Relaxed structures: R-3m RbErO2(10-14) on R3m GeTe(11-20)

3 cells of RbErO2(10-14) on 3 of GeTe(11-20), with [20-2-1] along [1-100]; the film is strained by +4.6% and −4.6% in the plane and +0.5% along its normal. The learned potential PET-MAD placed the film on the substrate, for up to three pairs of terminations. DFT then relaxed up to 6 Å on each side of the interface, with the rest of the substrate held and the rest of the film rigid, and the same atoms of each slab alone.

The interface (24 Er, 33 Ge, 48 O, 24 Rb and 33 Te atoms), relaxed in r2SCAN+rVV10:
162
Lattice="-4.0385 6.0019 0 -8.92 -6.0019 0 0 0 56" pbc="T T F"
Te -9.135 -3.241 6.544
Te -8.854 2.761 6.544
Te -4.534 2.761 6.544
Ge -8.939 0.068 6.814
Ge -4.619 0.068 6.814
Ge -0.3 0.068 6.814
Ge -6.84 -3.065 8.425
Ge -6.559 2.937 8.425
Ge -2.24 2.937 8.425
Te -11.156 -0.219 8.618
Te -6.836 -0.219 8.618
Te -2.517 -0.219 8.618
Te -9.098 -3.207 10.811
Te -4.778 -3.207 10.811
Te -4.497 2.795 10.811
Ge -8.726 0.078 10.89
Ge -4.406 0.078 10.89
Ge -0.087 0.078 10.89
Ge -6.639 -3.014 12.874
Te -11.106 -0.207 12.874
Te -6.787 -0.207 12.874
Te -2.467 -0.207 12.874
Ge -6.358 2.988 12.874
Ge -2.038 2.988 12.874
Te -9.087 -3.208 14.963
Te -4.768 -3.208 14.963
Ge -8.658 -0.013 14.963
Ge -4.338 -0.013 14.963
Ge -0.019 -0.013 14.963
Te -4.487 2.794 14.963
Ge -6.639 -3.014 17.051
Te -11.106 -0.207 17.051
Te -6.787 -0.207 17.051
Te -2.467 -0.207 17.051
Ge -6.358 2.988 17.051
Ge -2.038 2.988 17.051
Te -9.087 -3.208 19.139
Te -4.768 -3.208 19.139
Ge -8.658 -0.013 19.139
Ge -4.338 -0.013 19.139
Ge -0.019 -0.013 19.139
Te -4.487 2.794 19.139
Ge -6.639 -3.014 21.228
Te -11.106 -0.207 21.228
Te -6.787 -0.207 21.228
Te -2.467 -0.207 21.228
Ge -6.358 2.988 21.228
Ge -2.038 2.988 21.228
Ge -4.414 0.039 23.238
Ge -8.902 -5.958 23.293
Te -9.086 -3.22 23.324
Ge -8.733 -0.03 23.276
Te -8.814 2.782 23.299
Te -4.506 2.809 23.283
Te -6.792 -0.196 25.341
Ge -6.637 -3.057 25.356
Te -2.554 -0.217 25.356
Ge -6.531 2.966 25.456
Ge -2.152 3.006 25.513
Te -11.1 -0.202 25.567
Ge -8.832 0.085 27.118
Ge -4.331 0.154 27.426
Te -8.811 2.777 27.366
Te -4.512 2.867 27.361
Te -9.309 -3.358 27.728
Ge -2.002 0.772 28.554
Rb -11.584 -0.549 29.686
O -1.549 0.348 30.221
Rb -5.916 3.385 30.537
Rb -8.8 1.384 30.614
O -7.513 -3.704 30.872
O -4.55 -1.677 30.896
Er -9.663 -3.418 31.025
Er -6.754 -1.642 31.073
Er -4.01 0.413 31.051
O -9.074 -1.349 31.243
O -3.094 2.549 31.225
O -6.138 0.639 31.252
O -9.77 -3.549 33.162
O -6.817 -1.543 33.199
Rb -1.025 -0.43 33.24
O -3.832 0.436 33.158
Rb -7.054 -4.438 33.436
Er -3.143 2.663 33.445
Rb -4.08 -2.399 33.486
Er -9.117 -1.323 33.492
Er -6.159 0.664 33.505
O -11.362 -1.21 33.794
O -8.388 0.81 33.781
O -5.415 2.806 33.762
O -9.066 -1.377 35.739
O -6.093 0.624 35.739
O -3.119 2.625 35.739
Rb -9.35 -4.204 36.022
Rb -6.376 -2.203 36.022
Er -11.367 -1.201 36.022
Rb -3.403 -0.202 36.022
Er -8.394 0.8 36.022
Er -5.42 2.801 36.022
O -10.695 0.973 36.307
O -7.722 2.974 36.307
O -4.748 4.974 36.307
O -11.377 -1.152 38.282
O -8.404 0.849 38.282
O -5.43 2.849 38.282
Rb -8.688 -1.978 38.565
Rb -5.714 0.023 38.565
Er -10.705 1.025 38.565
Rb -2.741 2.023 38.565
Er -7.731 3.026 38.565
Er -4.758 5.026 38.565
O -8.967 -4.804 38.85
O -5.994 -2.804 38.85
O -3.021 -0.803 38.85
O -10.715 1.074 40.825
O -7.742 3.074 40.825
O -4.768 5.075 40.825
Er -8.977 -4.752 41.108
Er -6.004 -2.751 41.108
Rb -10.999 -1.753 41.109
Er -3.031 -0.751 41.108
Rb -8.025 0.248 41.109
Rb -5.052 2.248 41.109
O -8.305 -2.579 41.394
O -5.332 -0.578 41.394
O -2.359 1.423 41.394
O -8.987 -4.703 43.369
O -6.014 -2.703 43.369
O -3.041 -0.702 43.369
Er -8.315 -2.526 43.652
Er -5.342 -0.526 43.652
Rb -10.336 0.473 43.652
Er -2.369 1.475 43.652
Rb -7.363 2.473 43.652
Rb -4.39 4.474 43.652
O -10.616 -2.354 43.937
O -7.643 -0.353 43.937
O -4.67 1.648 43.937
O -8.319 -2.535 45.936
O -5.346 -0.534 45.936
O -2.372 1.467 45.936
Rb -8.62 -5.299 46.303
Rb -5.647 -3.298 46.303
Er -10.577 -2.388 46.267
Rb -2.674 -1.298 46.303
Er -7.604 -0.387 46.267
Er -4.63 1.614 46.267
O -9.926 -0.144 46.535
O -6.953 1.857 46.535
O -3.979 3.857 46.535
O -10.611 -2.335 48.538
O -7.637 -0.335 48.538
O -4.664 1.666 48.538
Er -9.982 -0.061 48.69
Er -7.009 1.94 48.69
Er -4.036 3.941 48.69
O -12.21 0.046 48.998
O -9.237 2.046 48.998
O -6.263 4.047 48.998
Rb -7.948 -3.103 49.35
Rb -4.975 -1.102 49.35
Rb -2.002 0.898 49.35

The strained slab of R-3m RbErO2(10-14) alone (24 Er, 48 O and 24 Rb atoms), relaxed in r2SCAN+rVV10:
96
Lattice="-4.0385 6.0019 0 -8.92 -6.0019 0 0 0 33.6" pbc="T T F"
Rb -11.569 -0.654 7.464
Rb -8.595 1.347 7.471
Rb -5.622 3.347 7.466
O -7.317 -3.764 7.763
O -4.344 -1.764 7.763
O -1.37 0.237 7.763
Er -9.536 -3.677 8.062
Er -6.562 -1.677 8.062
Er -3.589 0.324 8.062
O -8.887 -1.43 8.191
O -5.914 0.571 8.191
O -2.941 2.572 8.19
O -9.59 -3.596 10.172
O -6.617 -1.595 10.172
O -3.643 0.406 10.172
Rb -6.853 -4.46 10.418
Rb -3.879 -2.458 10.42
Er -8.929 -1.369 10.435
Rb -0.906 -0.457 10.42
Er -5.955 0.632 10.435
Er -2.982 2.633 10.434
O -11.178 -1.236 10.733
O -8.205 0.764 10.733
O -5.231 2.765 10.733
O -8.888 -1.409 12.704
O -5.914 0.592 12.704
O -2.941 2.593 12.704
Rb -9.172 -4.236 12.987
Rb -6.198 -2.235 12.987
Er -11.189 -1.232 12.987
Rb -3.225 -0.234 12.987
Er -8.216 0.768 12.987
Er -5.242 2.769 12.987
O -10.517 0.941 13.272
O -7.543 2.942 13.272
O -4.57 4.942 13.272
O -11.199 -1.184 15.247
O -8.226 0.817 15.247
O -5.252 2.818 15.247
Rb -8.509 -2.01 15.53
Rb -5.536 -0.009 15.53
Er -10.527 0.993 15.53
Rb -2.563 1.991 15.53
Er -7.553 2.994 15.53
Er -4.58 4.994 15.53
O -8.789 -4.836 15.816
O -5.816 -2.835 15.816
O -2.843 -0.835 15.816
O -10.537 1.042 17.791
O -7.563 3.042 17.791
O -4.59 5.043 17.791
Er -8.799 -4.784 18.074
Er -5.826 -2.783 18.074
Rb -10.82 -1.785 18.074
Er -2.853 -0.783 18.074
Rb -7.847 0.216 18.074
Rb -4.874 2.216 18.074
O -8.127 -2.611 18.359
O -5.154 -0.61 18.359
O -2.18 1.391 18.359
O -8.809 -4.735 20.334
O -5.836 -2.735 20.334
O -2.862 -0.734 20.334
Er -8.137 -2.558 20.617
Er -5.164 -0.558 20.617
Rb -10.158 0.441 20.617
Er -2.19 1.443 20.617
Rb -7.185 2.441 20.617
Rb -4.211 4.442 20.617
O -10.438 -2.385 20.902
O -7.465 -0.385 20.902
O -4.491 1.616 20.902
O -8.141 -2.567 22.901
O -5.167 -0.566 22.901
O -2.194 1.435 22.901
Er -10.399 -2.419 23.232
Er -7.425 -0.419 23.232
Er -4.452 1.582 23.232
Rb -8.442 -5.331 23.268
Rb -5.468 -3.33 23.268
Rb -2.495 -1.329 23.268
O -9.748 -0.176 23.5
O -6.774 1.825 23.5
O -3.801 3.825 23.5
O -10.432 -2.367 25.503
O -7.459 -0.366 25.503
O -4.486 1.634 25.503
Er -9.804 -0.093 25.655
Er -6.831 1.908 25.655
Er -3.857 3.909 25.655
O -12.032 0.014 25.963
O -9.059 2.014 25.963
O -6.085 4.015 25.963
Rb -7.77 -3.135 26.315
Rb -4.796 -1.134 26.315
Rb -1.823 0.866 26.315
